Relaxed surfaces of Zr2I2Te (P63/mmc)

Miller indices refer to the conventional cell with roughly a = 3.9 Å, c = 22.5 Å. A slab's termination, or an adsorbate's site, needn't be the most stable one. Unless it was free, the lattice is the bulk crystal's, which may come from another functional.

A (0001) slab (4 I, 2 Te and 4 Zr atoms), relaxed in r2SCAN+rVV10:
10
Lattice="3.8137 0 0 -1.9069 3.3028 0 0 0 33.8946" pbc="T T F"
I 1.907 1.101 7.5
Zr 0 2.202 9.46
Te 1.907 1.101 11.345
Zr 0 2.202 13.229
I 1.907 1.101 15.19
I 0 2.202 18.705
Zr 1.907 1.101 20.665
Te 0 2.202 22.55
Zr 1.907 1.101 24.434
I 0 2.202 26.395
